Relaxed surfaces of HfBi (P4/nmm)

Miller indices refer to the conventional cell with roughly a = 3.8 Å, c = 7.1 Å. A slab's termination, or an adsorbate's site, needn't be the most stable one. Unless it was free, the lattice is the bulk crystal's, which may come from another functional.

A (001) slab (2 Bi and 2 Hf atoms), relaxed in RPBE:
4
Lattice="3.788 0 0 0 3.788 0 0 0 19.6109" pbc="T T F"
Bi 2.841 2.841 7.469
Hf 0.947 0.947 8.973
Hf 2.841 2.841 10.638
Bi 0.947 0.947 12.142
